Relaxed structures: C2/m CuAl(001) on I-42d CuAlTe2(110)

4 cells of CuAl(001) on 2 of CuAlTe2(110), with [010] along [1-10]; the film is strained by +4.7% and +0.2% in the plane and −1.3% along its normal. The learned potential PET-MAD placed the film on the substrate, for up to three pairs of terminations. DFT then relaxed up to 6 Å on each side of the interface, with the rest of the substrate held and the rest of the film rigid, and the same atoms of each slab alone.

The strained slab of C2/m CuAl(001) alone (60 Al and 60 Cu atoms), relaxed in r2SCAN+rVV10:
120
Lattice="4.9333 6.9338 0 -9.7455 6.9338 0 0 0 28" pbc="T T F"
Al -1.705 2.651 6.567
Cu -1.584 5.178 6.554
Al 0.762 6.118 6.566
Cu -7.691 6.91 6.554
Al -5.344 7.851 6.566
Cu 0.882 8.645 6.554
Cu -5.225 10.377 6.554
Al -2.878 11.318 6.567
Al -3.913 4.222 6.751
Al -1.446 7.689 6.752
Al -7.553 9.421 6.751
Al -5.086 12.888 6.751
Cu 0.201 3.904 7.639
Cu -5.905 5.638 7.639
Cu 2.668 7.371 7.64
Cu -3.439 9.105 7.642
Cu 0.229 1.273 7.672
Cu 2.695 4.74 7.673
Cu -3.41 6.475 7.672
Cu -0.943 9.942 7.672
Al -1.708 5.246 9.01
Al -7.813 6.982 9.011
Al 0.759 8.714 9.011
Al -5.346 10.449 9.011
Al -1.266 2.328 9.236
Al 1.2 5.796 9.236
Al -4.907 7.528 9.236
Al -2.439 10.995 9.236
Al 1.571 2.917 9.467
Al -4.537 4.647 9.467
Al 4.037 6.383 9.467
Al -2.07 8.114 9.467
Cu -2.811 3.429 10.691
Cu -0.259 4.224 10.697
Cu -6.366 5.957 10.697
Cu -0.344 6.895 10.692
Cu 2.208 7.691 10.697
Cu -6.451 8.629 10.692
Cu -3.899 9.424 10.697
Cu -3.984 12.096 10.692
Al -2.181 5.593 11.941
Al -8.287 7.327 11.941
Al 0.285 9.06 11.941
Al -5.821 10.794 11.941
Al -0.883 2.056 12.007
Cu 1.522 2.956 11.975
Cu -4.585 4.689 11.975
Al 1.584 5.522 12.007
Cu 3.988 6.423 11.975
Al -4.522 7.256 12.007
Cu -2.118 8.156 11.975
Al -2.056 10.723 12.007
Cu -2.796 3.431 13.249
Cu -0.33 6.898 13.249
Cu -6.436 8.632 13.249
Cu -3.969 12.099 13.249
Cu -0.24 4.194 13.282
Cu -6.346 5.928 13.282
Cu 2.226 7.661 13.282
Cu -3.88 9.395 13.282
Al 1.473 3.013 14.546
Al -4.633 4.746 14.546
Al 3.94 6.48 14.546
Al -2.166 8.213 14.546
Al -1.76 5.293 14.741
Al -7.866 7.026 14.741
Al 0.706 8.76 14.741
Al -5.4 10.493 14.741
Al -1.355 2.366 14.941
Al 1.111 5.833 14.941
Al -4.995 7.567 14.941
Al -2.528 11.034 14.941
Cu 0.361 1.186 16.203
Cu -3.187 3.683 16.236
Cu 2.828 4.653 16.203
Cu -3.278 6.386 16.203
Cu -0.72 7.15 16.236
Cu -6.826 8.883 16.236
Cu -0.811 9.853 16.203
Cu -4.359 12.35 16.236
Cu -1.401 2.426 17.513
Al 0.991 3.341 17.526
Al -1.323 4.979 17.534
Al -5.115 5.074 17.526
Cu 1.065 5.893 17.513
Al -7.429 6.713 17.534
Al 3.457 6.808 17.526
Cu -5.041 7.626 17.513
Al 1.144 8.446 17.534
Al -2.649 8.541 17.526
Al -4.962 10.18 17.534
Cu -2.574 11.093 17.513
Cu -3.218 3.718 18.69
Cu -0.751 7.185 18.69
Cu -6.857 8.918 18.69
Cu -4.391 12.385 18.69
Cu 0.366 1.169 18.766
Cu 2.833 4.636 18.766
Cu -3.273 6.369 18.766
Cu -0.806 9.836 18.766
Al -1.566 2.535 20.079
Al 0.901 6.002 20.079
Al -5.205 7.735 20.079
Al -2.738 11.202 20.079
Al -1.757 5.285 20.399
Al -7.863 7.018 20.399
Al 0.71 8.752 20.399
Al -5.396 10.485 20.399
Al 1.813 2.748 20.643
Al -4.293 4.481 20.643
Al 4.279 6.215 20.643
Al -1.826 7.948 20.643
Cu 0.011 4.025 21.343
Cu -6.095 5.759 21.343
Cu 2.478 7.492 21.343
Cu -3.628 9.226 21.343
Cu 0.011 1.419 21.456
Cu 2.477 4.886 21.456
Cu -3.629 6.619 21.456
Cu -1.162 10.086 21.456
